Relaxed structures from a DFT study of interstitial H in amorphous InGaZnO4

They can include metastable forms and reference structures, such as a clean host or a free molecule. Learned potentials proposed many of the starting structures, and made any amorphous part.

A periodic cell (Ga24HIn24O96Zn24, charge -1), relaxed in r2SCAN:
169
Lattice="12.8387 0 0 0 12.8387 0 0 0 12.8387" pbc="T T T"
O 3.621 3.216 0.023
O 2.409 6.078 0.146
In 12.708 12.576 0.14
O 12.57 9.322 0.159
In 6.525 12.221 0.221
O 9.81 6.549 0.446
O 7.053 10.016 0.448
O 6.699 3.779 0.459
Zn 11.391 2.746 0.578
In 8.459 8.2 0.613
O 9.879 9.72 0.567
Zn 2.964 10.574 0.55
In 0.785 7.637 0.692
In 1.655 2.331 0.791
Zn 9.373 11.591 0.849
Ga 5.249 2.759 0.887
O 2.709 8.556 0.984
O 5.449 0.978 1.089
O 4.963 6.161 1.082
O 4.735 11.181 1.361
O 1.425 11.617 1.404
Zn 8.432 3.59 1.475
O 11.193 11.95 1.532
O 12.639 1.532 1.561
Ga 3.411 5.176 1.563
Zn 11.589 10.016 1.71
O 7.904 12.31 1.891
Zn 10.862 5.976 1.98
O 1.913 3.994 2.1
O 10.492 4.01 2.065
Zn 4.232 12.798 2.229
O 12.726 6.65 2.301
O 2.66 1.182 2.381
In 6.194 9.947 2.409
O 4.595 3.636 2.473
O 7.613 8.24 2.541
Zn 6.075 6.774 2.666
O 7.625 5.276 2.788
Ga 3.081 8.142 2.815
O 7.562 2.364 2.859
Zn 11.698 0.418 2.951
O 2.838 6.303 3.031
Ga 1.697 12.452 2.997
O 4.858 8.449 3.12
Ga 8.29 0.719 3.194
O 1.693 9.061 3.544
O 11.318 9.35 3.507
O 10.124 1.39 3.579
In 6.32 3.869 3.647
In 0.797 5.193 3.584
O 10.089 6.729 3.584
Zn 9.31 8.479 3.629
In 2.992 2.806 3.656
Ga 10.62 3.192 3.713
Zn 12.804 8.137 3.812
O 3.197 11.866 3.971
O 0.334 12.811 4.109
Ga 8.768 5.679 4.194
O 12.32 3.631 4.306
O 5.389 5.779 4.322
O 6.129 10.499 4.393
O 8.327 12.542 4.713
O 9.319 3.986 4.797
O 2.37 4.39 4.826
Ga 3.595 5.814 4.918
Zn 2.272 10.265 4.934
O 4.283 1.907 4.974
O 0.114 6.638 4.997
Zn 5.062 8.985 5.131
O 8.996 9.528 5.171
Zn 4.188 12.794 5.423
O 3.442 7.562 5.453
In 10.969 10.108 5.499
Ga 7.165 11.405 5.61
Zn 9.739 0.65 5.722
O 6.667 3.83 5.7
O 8.199 6.4 5.8
O 11.001 12.107 5.846
O 0.589 10.346 5.973
In 0.161 12.415 6.229
O 5.96 12.741 6.197
Ga 8.36 3.283 6.261
In 12.503 3.209 6.354
In 6.179 6.058 6.419
O 3.729 10.096 6.352
O 10.664 2.34 6.486
O 6.154 8.153 6.529
In 4.783 3.067 6.612
Zn 8.127 8.629 6.605
O 4.237 5.102 6.697
O 0.668 1.507 6.769
Ga 12.781 6.427 6.759
O 2.638 12.63 6.834
O 8.332 1.529 6.933
O 0.758 4.757 7.126
O 11.383 8.981 7.196
In 3.029 8.209 7.336
O 7.429 10.543 7.275
Zn 9.361 6.023 7.361
Ga 6.64 0.856 7.672
O 11.259 5.844 7.666
O 0.93 7.689 7.659
O 3.125 2.744 7.846
O 8.716 4.225 7.831
Ga 0.19 9.7 7.832
Ga 3.13 11.153 7.788
Ga 2.115 1.254 7.86
O 6.155 2.646 8.068
Zn 6.119 9.442 8.137
H 4.943 0.604 8.281
In 2.431 4.624 8.34
O 8.887 7.703 8.25
O 12.57 11.511 8.253
In 9.939 2.24 8.439
O 2.03 9.806 8.464
O 6.274 6.079 8.664
O 3.021 6.539 8.773
O 4.545 8.653 8.908
Zn 10.491 8.739 8.915
O 11.927 3.11 9.098
Ga 11.78 4.947 9.204
O 7.252 0.157 9.265
In 7.031 3.99 9.35
Ga 4.745 6.832 9.396
O 10.327 0.463 9.462
O 1.464 0.764 9.498
O 3.743 11.592 9.452
Ga 1.027 7.539 9.593
Ga 11.363 11.805 9.568
O 0.572 5.725 9.692
O 12.565 8.897 9.716
O 9.987 10.51 9.771
Zn 5.321 12.785 9.852
O 7.124 9.321 9.998
In 8.052 11.287 9.983
O 8.718 2.704 10.094
In 8.013 7.338 10.124
O 2.299 3.691 10.336
Zn 3.38 9.804 10.31
In 0.216 2.069 10.636
O 10.62 5.235 10.589
O 5.393 3.881 10.697
Ga 2.575 12.757 10.801
O 4.066 1.066 10.914
O 7.798 5.339 10.855
O 9.989 8.037 10.881
Ga 3.89 2.904 10.99
O 2.032 8.154 11.044
O 4.551 6.506 11.166
O 6.068 11.421 11.196
Zn 0.645 9.912 11.265
O 12.047 11.36 11.284
In 9.505 1.188 11.355
Zn 9.237 4.143 11.397
In 1.227 5.069 11.612
Zn 10.776 9.773 11.65
O 2.246 11.058 11.563
Ga 6.188 9.473 11.686
Ga 10.838 6.652 11.756
O 11.536 1.242 11.857
O 4.407 9.194 11.902
O 7.014 7.613 12.049
O 8.568 12.306 11.976
O 1.482 0.887 12.084
In 6.07 5.456 12.183
O 12.586 6.488 12.176
O 0.236 3.432 12.341
Ga 3.502 7.584 12.27
O 9.483 2.832 12.785

A periodic cell (Ga24HIn24O96Zn24, charge -1), relaxed in HSE06:
169
Lattice="12.8387 0 0 0 12.8387 0 0 0 12.8387" pbc="T T T"
O 3.626 3.204 0.024
O 2.417 6.078 0.122
In 12.71 12.585 0.147
O 12.579 9.306 0.166
In 6.526 12.217 0.247
O 6.694 3.775 0.448
O 9.831 6.584 0.453
O 7.044 10.021 0.468
Zn 11.395 2.754 0.579
In 8.467 8.213 0.621
O 9.875 9.732 0.564
Zn 2.955 10.577 0.555
In 0.785 7.623 0.695
In 1.657 2.333 0.789
Zn 9.381 11.606 0.844
Ga 5.252 2.753 0.888
O 2.701 8.544 0.972
O 5.448 0.973 1.088
O 4.974 6.129 1.075
O 4.733 11.177 1.373
O 1.427 11.638 1.408
Zn 8.425 3.571 1.466
Ga 3.41 5.181 1.55
O 11.206 11.949 1.528
O 12.647 1.537 1.556
Zn 11.589 10.016 1.712
O 7.922 12.339 1.879
Zn 10.857 5.968 1.99
O 1.925 3.996 2.089
O 10.495 3.999 2.075
Zn 4.23 12.797 2.236
O 12.739 6.636 2.301
O 2.659 1.199 2.382
In 6.176 9.923 2.407
O 4.61 3.623 2.475
O 7.616 8.233 2.528
Zn 6.078 6.755 2.661
O 7.628 5.262 2.806
Ga 3.083 8.133 2.802
Zn 11.7 0.422 2.947
O 7.561 2.362 2.859
O 2.844 6.301 3.017
Ga 1.695 12.479 2.999
O 4.855 8.436 3.114
Ga 8.294 0.723 3.198
O 1.711 9.053 3.549
O 11.34 9.337 3.513
O 10.125 1.389 3.581
In 3.009 2.819 3.644
In 6.324 3.864 3.644
In 0.8 5.186 3.581
O 10.082 6.7 3.596
Zn 9.312 8.449 3.63
Ga 10.615 3.189 3.722
Zn 12.827 8.123 3.822
O 3.191 11.892 3.969
O 0.333 12.821 4.11
Ga 8.768 5.653 4.213
O 12.316 3.633 4.308
O 5.388 5.769 4.316
O 6.131 10.486 4.375
O 8.309 12.548 4.713
O 9.318 3.962 4.818
O 2.368 4.394 4.801
Ga 3.599 5.81 4.913
Zn 2.271 10.277 4.932
O 4.26 1.927 4.987
O 0.12 6.616 5.002
Zn 5.062 8.976 5.137
O 9.026 9.489 5.169
Zn 4.166 12.823 5.441
O 3.442 7.549 5.464
In 10.967 10.1 5.49
Ga 7.133 11.418 5.598
Zn 9.733 0.638 5.732
O 6.656 3.815 5.684
O 8.189 6.369 5.81
O 10.999 12.092 5.822
O 0.597 10.372 5.982
In 0.139 12.42 6.225
O 5.953 12.756 6.191
In 12.517 3.183 6.334
Ga 8.331 3.281 6.276
In 6.168 6.05 6.408
O 3.721 10.085 6.354
O 10.693 2.318 6.512
O 6.154 8.132 6.524
In 4.779 3.066 6.62
Zn 8.114 8.633 6.598
O 4.239 5.085 6.671
O 0.678 1.492 6.764
Ga 12.789 6.404 6.764
O 8.34 1.53 6.939
O 2.652 12.63 6.856
O 0.742 4.726 7.143
O 11.389 9.015 7.199
O 7.404 10.527 7.23
In 3.021 8.2 7.336
Zn 9.355 6.024 7.376
Ga 6.636 0.854 7.673
O 11.262 5.851 7.676
O 0.928 7.677 7.658
O 3.117 2.747 7.843
O 8.715 4.218 7.836
Ga 0.187 9.727 7.835
Ga 3.13 11.142 7.787
Ga 2.118 1.252 7.868
O 6.174 2.656 8.046
Zn 6.121 9.432 8.136
H 4.935 0.626 8.268
In 2.423 4.617 8.339
O 8.876 7.705 8.268
O 12.554 11.528 8.259
In 9.941 2.244 8.44
O 2.025 9.799 8.452
O 6.246 6.039 8.631
O 3.03 6.517 8.748
O 4.539 8.636 8.893
Zn 10.479 8.766 8.905
O 11.911 3.116 9.143
O 7.239 0.12 9.248
Ga 11.779 4.951 9.21
In 7.02 3.999 9.34
Ga 4.744 6.817 9.378
O 3.743 11.584 9.447
O 10.343 0.487 9.482
O 1.46 0.788 9.509
Ga 1.011 7.55 9.583
Ga 11.355 11.813 9.582
O 0.565 5.737 9.699
O 12.567 8.914 9.714
O 9.973 10.531 9.786
Zn 5.313 12.787 9.857
O 7.123 9.337 10.01
In 8.046 11.3 10.04
O 8.711 2.705 10.085
In 8.037 7.367 10.151
O 2.324 3.725 10.334
Zn 3.385 9.804 10.305
In 0.194 2.06 10.647
O 10.621 5.256 10.593
O 5.401 3.873 10.699
O 7.78 5.363 10.837
Ga 2.567 12.766 10.804
O 4.051 1.072 10.908
O 10.005 8.045 10.884
Ga 3.89 2.909 10.992
O 2.039 8.155 11.018
O 4.574 6.521 11.155
O 6.084 11.429 11.226
Zn 0.647 9.917 11.27
O 12.049 11.367 11.294
In 9.51 1.212 11.357
Zn 9.227 4.157 11.365
In 1.228 5.069 11.602
O 2.25 11.066 11.56
Ga 6.189 9.476 11.701
Zn 10.784 9.777 11.654
Ga 10.851 6.662 11.762
O 11.532 1.242 11.872
O 4.41 9.189 11.896
O 8.573 12.34 11.978
O 1.472 0.891 12.088
O 7.039 7.635 12.056
In 6.063 5.444 12.17
O 12.596 6.483 12.18
Ga 3.49 7.587 12.238
O 0.255 3.43 12.33
O 9.492 2.857 12.767

A periodic cell (Ga24HIn24O96Zn24, charge -1), relaxed in r2SCAN:
169
Lattice="12.8387 0 0 0 12.8387 0 0 0 12.8387" pbc="T T T"
O 3.643 3.257 0.019
O 2.428 6.081 0.134
In 12.719 12.571 0.133
O 12.573 9.308 0.169
In 6.539 12.208 0.332
O 6.714 3.742 0.407
O 9.806 6.539 0.433
O 7.062 9.992 0.505
Zn 11.407 2.77 0.561
O 9.883 9.7 0.581
Zn 2.941 10.558 0.583
In 0.816 7.639 0.71
In 8.463 8.177 0.676
In 1.658 2.341 0.782
Zn 9.411 11.578 0.834
Ga 5.261 2.75 0.889
O 2.75 8.532 1.016
O 5.446 0.97 1.146
O 4.981 6.147 1.107
O 4.722 11.163 1.385
O 1.389 11.591 1.423
O 12.634 1.538 1.547
Zn 8.425 3.619 1.456
Ga 3.428 5.147 1.526
O 11.213 11.939 1.536
Zn 11.614 10.009 1.724
O 7.988 12.326 1.902
O 10.506 4.02 2.027
Zn 10.873 5.977 1.956
O 1.921 3.982 2.078
O 2.649 1.174 2.348
O 12.72 6.636 2.293
Zn 4.248 12.778 2.3
In 6.114 9.855 2.391
O 4.615 3.626 2.46
O 7.591 8.197 2.592
Zn 6.052 6.699 2.711
O 7.588 2.377 2.826
O 7.587 5.229 2.801
Zn 11.726 0.418 2.935
Ga 3.053 8.064 2.88
O 2.83 6.226 3.021
Ga 1.688 12.469 2.983
Ga 8.344 0.764 3.165
O 4.825 8.405 3.209
O 1.605 8.997 3.473
O 11.277 9.335 3.519
O 10.165 1.401 3.582
In 2.996 2.792 3.614
In 0.818 5.191 3.557
O 10.071 6.734 3.552
Zn 9.306 8.475 3.635
Ga 10.665 3.205 3.663
In 6.313 3.781 3.708
Zn 12.733 8.068 3.805
O 3.198 11.883 3.941
O 0.339 12.81 4.119
O 12.369 3.597 4.237
Ga 8.754 5.681 4.167
O 6.239 10.549 4.332
O 5.364 5.662 4.353
O 9.368 3.999 4.738
O 2.306 4.294 4.842
O 8.293 12.696 4.752
O 4.372 1.915 4.856
Zn 2.165 10.201 4.857
Ga 3.57 5.672 4.964
O 0.042 6.581 4.998
Zn 5.101 9.06 5.14
O 8.986 9.571 5.172
Ga 7.751 11.031 5.245
Zn 4.088 0.007 5.407
O 3.28 7.381 5.437
In 11.056 10.061 5.533
Zn 9.852 0.708 5.691
O 6.734 3.709 5.766
O 8.194 6.326 5.796
O 10.998 12.079 5.837
O 0.517 10.302 5.947
O 3.609 9.96 6.117
In 0.179 12.384 6.235
In 12.597 3.224 6.274
Ga 8.513 3.348 6.25
In 6.166 6.018 6.395
O 10.71 2.436 6.471
O 6.066 8.091 6.48
O 5.651 0.148 6.559
In 4.857 2.885 6.627
O 4.246 4.925 6.71
O 0.648 1.485 6.776
Ga 12.803 6.45 6.776
Zn 7.861 8.723 6.885
O 2.599 12.536 6.859
O 8.479 1.577 6.96
O 7.588 10.689 7.066
O 0.766 4.765 7.167
O 11.421 8.95 7.229
In 3.097 8.174 7.284
Zn 9.364 6.081 7.355
Zn 5.842 11.211 7.529
Ga 6.903 0.951 7.633
O 11.263 5.896 7.679
O 0.974 7.717 7.654
O 3.16 2.604 7.828
Ga 3.432 11.107 7.758
Ga 2.077 1.163 7.88
O 8.767 4.241 7.858
Ga 0.269 9.697 7.858
O 6.088 2.486 8.245
In 2.529 4.552 8.243
O 8.855 7.731 8.276
O 12.584 11.496 8.255
O 2.194 9.81 8.439
In 10.049 2.298 8.466
O 6.267 5.968 8.599
O 3.056 6.495 8.736
H 5.444 8.949 8.724
Zn 10.503 8.746 8.913
O 4.609 8.526 8.984
O 11.946 3.145 9.124
O 6.948 12.674 9.081
Ga 11.795 4.986 9.199
In 7.041 3.993 9.328
O 10.292 0.454 9.444
Ga 4.769 6.666 9.41
O 1.394 0.779 9.525
Ga 1.081 7.548 9.579
O 3.64 11.769 9.563
Ga 11.359 11.803 9.56
O 0.559 5.774 9.707
O 12.648 8.94 9.704
O 9.985 10.512 9.762
O 8.697 2.663 10.074
O 7.176 9.324 10.146
In 8.052 11.248 10.107
Zn 5.281 12.729 10.084
In 8.046 7.383 10.19
O 2.322 3.73 10.289
Zn 3.315 9.882 10.327
In 0.229 2.112 10.644
O 10.634 5.22 10.6
O 5.391 3.966 10.66
O 7.811 5.361 10.83
Ga 2.54 12.79 10.816
O 4.058 1.146 10.902
O 10.06 8.034 10.86
Ga 3.909 2.975 10.979
O 2.063 8.149 11.043
O 4.575 6.509 11.195
Zn 0.631 9.917 11.282
O 6.092 11.433 11.317
O 12.014 11.363 11.294
In 9.541 1.201 11.37
Zn 9.223 4.142 11.372
In 1.249 5.096 11.585
O 2.196 11.066 11.62
Ga 6.188 9.447 11.748
Zn 10.786 9.759 11.665
O 11.559 1.254 11.849
Ga 10.864 6.636 11.761
O 4.394 9.224 11.885
O 8.585 12.323 11.977
O 1.489 0.898 12.104
O 7.017 7.571 12.134
In 6.102 5.47 12.21
O 12.598 6.477 12.219
O 0.26 3.455 12.333
Ga 3.51 7.601 12.263
O 9.493 2.846 12.769

A periodic cell (Ga24HIn24O96Zn24, charge -1), relaxed in HSE06:
169
Lattice="12.8387 0 0 0 12.8387 0 0 0 12.8387" pbc="T T T"
O 3.65 3.261 0.022
O 2.439 6.078 0.097
In 12.717 12.579 0.146
O 12.57 9.28 0.185
O 6.714 3.752 0.403
O 9.829 6.59 0.446
In 6.529 12.206 0.36
O 7.039 9.997 0.526
Zn 11.412 2.781 0.561
O 9.867 9.723 0.582
Zn 2.917 10.558 0.601
In 0.819 7.617 0.718
In 8.463 8.197 0.69
In 1.657 2.344 0.77
Zn 9.416 11.606 0.832
Ga 5.269 2.752 0.885
O 2.745 8.514 1
O 5.447 0.971 1.143
O 4.993 6.117 1.1
Zn 8.424 3.605 1.446
O 4.714 11.161 1.4
O 1.371 11.6 1.439
O 12.639 1.548 1.543
Ga 3.427 5.142 1.497
O 11.22 11.94 1.539
Zn 11.605 10.008 1.731
O 7.993 12.351 1.896
O 10.507 4.018 2.038
Zn 10.861 5.979 1.975
O 1.928 3.977 2.058
O 2.641 1.181 2.328
O 12.727 6.619 2.297
Zn 4.247 12.784 2.31
In 6.092 9.837 2.395
O 4.632 3.611 2.461
O 7.593 8.201 2.588
Zn 6.049 6.68 2.711
O 7.592 2.374 2.818
O 7.592 5.222 2.82
Zn 11.733 0.425 2.935
Ga 3.054 8.037 2.868
O 2.832 6.207 2.995
Ga 1.688 12.491 2.985
Ga 8.349 0.771 3.169
O 4.818 8.39 3.207
In 0.831 5.184 3.549
O 1.608 8.963 3.463
O 11.285 9.319 3.534
O 10.169 1.405 3.581
In 3.005 2.792 3.583
O 10.057 6.72 3.577
Ga 10.669 3.205 3.671
In 6.322 3.775 3.697
Zn 9.295 8.461 3.659
Zn 12.737 8.042 3.816
O 3.19 11.896 3.935
O 0.346 12.831 4.123
O 12.372 3.6 4.236
Ga 8.756 5.652 4.187
O 6.25 10.54 4.317
O 5.367 5.64 4.354
O 8.298 12.696 4.746
O 4.32 1.89 4.834
O 9.374 3.975 4.754
O 2.298 4.272 4.812
Zn 2.135 10.194 4.838
Ga 3.581 5.618 4.976
O 0.053 6.548 5.005
Zn 5.093 9.062 5.149
O 8.995 9.582 5.177
Ga 7.758 11.03 5.227
Zn 4.056 0.004 5.441
O 3.264 7.303 5.462
In 11.058 10.073 5.529
Zn 9.86 0.711 5.696
O 6.729 3.645 5.735
O 8.178 6.26 5.815
O 11.009 12.082 5.816
O 0.497 10.32 5.943
O 3.56 9.892 6.076
In 0.177 12.391 6.234
In 12.626 3.2 6.252
Ga 8.49 3.351 6.261
In 6.147 6.002 6.387
O 10.754 2.421 6.49
O 6.089 8.072 6.453
O 5.646 0.313 6.574
In 4.893 2.775 6.617
O 4.269 4.832 6.677
O 0.667 1.474 6.783
Ga 12.831 6.402 6.782
Zn 7.84 8.757 6.919
O 2.588 12.505 6.873
O 8.509 1.583 6.977
O 7.572 10.725 7.041
O 0.783 4.722 7.184
O 11.409 9.005 7.242
In 3.054 8.156 7.27
Zn 9.362 6.086 7.373
Zn 5.828 11.265 7.505
Ga 6.942 0.971 7.683
O 11.274 5.885 7.673
O 0.949 7.709 7.656
O 3.19 2.554 7.826
Ga 3.476 11.078 7.75
Ga 2.085 1.133 7.894
O 8.774 4.236 7.859
Ga 0.263 9.728 7.861
In 2.586 4.507 8.198
O 6.133 2.516 8.258
O 8.842 7.74 8.299
O 12.573 11.52 8.262
O 2.188 9.805 8.422
In 10.063 2.316 8.463
O 6.233 5.93 8.561
H 5.394 8.916 8.579
O 3.065 6.449 8.692
O 4.597 8.497 8.925
Zn 10.488 8.788 8.913
O 6.95 12.675 9.107
O 11.923 3.162 9.177
Ga 11.788 4.999 9.21
In 7.04 4.02 9.33
Ga 4.759 6.656 9.381
O 10.326 0.491 9.461
O 1.385 0.807 9.543
Ga 1.047 7.568 9.571
O 3.596 11.785 9.59
Ga 11.357 11.817 9.573
O 0.53 5.804 9.721
O 12.643 8.97 9.706
O 9.967 10.549 9.778
O 8.71 2.679 10.068
Zn 5.254 12.707 10.093
In 8.08 7.42 10.233
O 7.21 9.345 10.194
In 8.042 11.272 10.154
O 2.367 3.771 10.266
Zn 3.294 9.904 10.322
O 10.623 5.268 10.599
In 0.199 2.098 10.653
O 5.412 3.965 10.683
O 7.801 5.396 10.815
Ga 2.528 12.799 10.827
O 4.048 1.158 10.91
O 10.081 8.054 10.87
Ga 3.919 2.986 10.979
O 2.065 8.152 11.008
O 4.602 6.536 11.172
Zn 9.224 4.166 11.343
Zn 0.622 9.92 11.304
O 6.101 11.448 11.347
O 12.009 11.373 11.309
In 9.546 1.231 11.366
In 1.262 5.095 11.554
O 2.18 11.068 11.643
Zn 10.78 9.778 11.674
Ga 10.885 6.66 11.776
Ga 6.183 9.455 11.761
O 11.551 1.255 11.87
O 4.393 9.223 11.857
O 8.591 12.364 11.979
O 1.474 0.896 12.113
In 6.098 5.473 12.198
O 12.611 6.459 12.233
Ga 3.497 7.607 12.22
O 7.035 7.582 12.154
O 0.285 3.455 12.306
O 9.506 2.878 12.75

A periodic cell (Ga24HIn24O96Zn24, charge -1), relaxed in r2SCAN:
169
Lattice="12.8387 0 0 0 12.8387 0 0 0 12.8387" pbc="T T T"
O 12.633 9.389 0.141
O 2.429 6.105 0.166
In 12.698 12.609 0.151
In 6.575 12.243 0.279
O 6.696 3.839 0.378
O 9.808 6.544 0.455
O 9.947 9.702 0.531
O 7.121 10.021 0.527
Zn 3.122 10.653 0.543
Zn 11.395 2.787 0.576
In 0.825 7.702 0.721
In 8.505 8.212 0.698
In 1.695 2.343 0.845
Ga 5.267 2.794 0.846
Zn 9.444 11.572 0.753
O 5.475 1.023 0.97
O 2.759 8.589 1.023
O 4.963 6.224 1.116
O 1.509 11.649 1.289
Zn 8.445 3.749 1.394
O 4.801 11.266 1.441
O 12.654 1.555 1.548
O 11.23 11.95 1.527
Ga 3.428 5.233 1.6
Zn 11.62 10.023 1.718
O 8.084 12.469 1.762
O 10.507 4.065 2.018
Zn 10.88 6.017 1.989
O 1.936 4.036 2.091
O 12.734 6.67 2.298
O 2.772 1.181 2.393
O 4.609 3.667 2.442
In 6.164 9.918 2.431
Zn 4.775 0.076 2.619
O 7.622 8.246 2.602
O 7.587 2.527 2.692
Zn 6.068 6.793 2.712
O 7.595 5.34 2.788
Zn 11.747 0.423 2.945
Ga 3.079 8.153 2.87
Ga 1.808 12.454 2.91
Ga 8.4 0.938 2.989
O 2.838 6.311 3.065
O 4.849 8.463 3.224
O 10.188 1.454 3.506
O 1.609 8.996 3.515
O 11.281 9.37 3.503
In 2.984 2.831 3.633
In 0.803 5.239 3.597
O 10.087 6.744 3.594
Ga 10.642 3.254 3.66
In 6.329 3.886 3.657
Zn 9.297 8.507 3.696
Zn 12.716 8.111 3.809
O 0.401 12.807 4.034
O 3.037 11.751 4.089
Ga 8.744 5.722 4.194
O 12.335 3.659 4.264
O 5.38 5.753 4.365
O 6.328 10.509 4.399
O 8.064 0.157 4.598
Ga 6.328 12.363 4.566
O 9.316 4.01 4.743
O 2.32 4.384 4.841
Zn 2.149 10.199 4.91
Ga 3.568 5.775 4.955
O 0.053 6.651 5.031
O 4.144 1.979 5.071
Zn 5.139 9.139 5.189
O 9.11 9.393 5.331
Zn 3.91 0.081 5.388
O 3.416 7.499 5.487
Zn 9.676 0.631 5.632
In 11.029 10.056 5.564
O 6.662 3.672 5.703
O 10.951 12.108 5.683
O 8.13 6.348 5.818
O 0.511 10.341 5.983
In 0.108 12.423 6.134
Ga 8.413 3.287 6.214
O 3.661 9.992 6.244
In 12.499 3.226 6.299
O 10.647 2.374 6.448
In 6.107 6.162 6.429
O 5.767 12.731 6.375
O 6.144 8.273 6.63
O 0.643 1.496 6.721
In 4.763 3.081 6.672
O 4.209 5.09 6.721
Zn 8.079 8.673 6.706
Ga 12.712 6.521 6.802
O 8.394 1.528 6.954
O 2.694 12.65 6.979
H 7.427 11.1 7.093
O 0.656 4.793 7.155
O 11.463 8.912 7.259
Zn 9.286 6.023 7.395
In 3.046 8.153 7.36
Ga 6.788 0.842 7.589
O 11.199 5.918 7.718
O 0.969 7.711 7.708
Ga 3.308 11.095 7.679
O 8.683 4.189 7.821
O 7.627 10.463 7.792
Ga 2.015 1.257 7.904
O 3.07 2.719 7.898
Ga 0.238 9.738 7.897
O 5.999 2.42 8.166
O 12.512 11.541 8.186
O 8.852 7.688 8.307
In 9.973 2.248 8.432
In 2.323 4.582 8.352
Zn 5.963 9.575 8.379
O 2.112 9.904 8.48
O 6.205 5.929 8.594
O 2.954 6.443 8.85
O 4.507 8.447 8.943
Zn 10.499 8.718 8.919
O 4.579 11.121 8.974
O 11.909 3.132 9.092
O 7.095 0.077 9.21
Ga 11.756 4.975 9.206
In 6.976 3.925 9.303
O 10.276 0.442 9.444
Ga 4.711 6.648 9.409
O 1.334 0.751 9.523
Ga 1.063 7.536 9.645
Ga 11.393 11.831 9.58
O 0.535 5.74 9.742
O 12.655 8.952 9.753
O 10.062 10.493 9.813
In 8.1 11.262 9.957
Zn 5.343 12.631 9.991
O 8.677 2.679 10.063
O 7.131 9.3 10.132
In 8.061 7.365 10.21
Zn 3.532 9.778 10.227
O 2.197 3.635 10.357
O 3.987 1.03 10.595
O 5.316 3.912 10.609
O 10.64 5.196 10.642
In 0.191 2.169 10.667
O 7.76 5.343 10.79
Ga 2.444 0.048 10.881
Ga 3.858 2.891 10.918
O 10.064 8.011 10.865
O 2.07 8.189 11.084
O 4.569 6.522 11.206
Zn 0.782 9.966 11.26
O 6.105 11.404 11.305
O 12.174 11.408 11.255
In 9.502 1.206 11.358
Zn 9.182 4.145 11.351
O 2.464 11.119 11.356
Zn 10.906 9.741 11.631
In 1.222 5.094 11.662
O 11.53 1.266 11.844
Ga 10.863 6.628 11.784
Ga 6.231 9.474 11.792
O 8.617 12.277 11.888
O 4.436 9.231 11.951
O 1.457 0.963 12.118
In 6.09 5.523 12.199
O 12.61 6.539 12.218
O 7.057 7.589 12.151
Ga 3.528 7.617 12.307
O 0.229 3.468 12.399
O 9.485 2.865 12.756
O 3.625 3.134 12.785
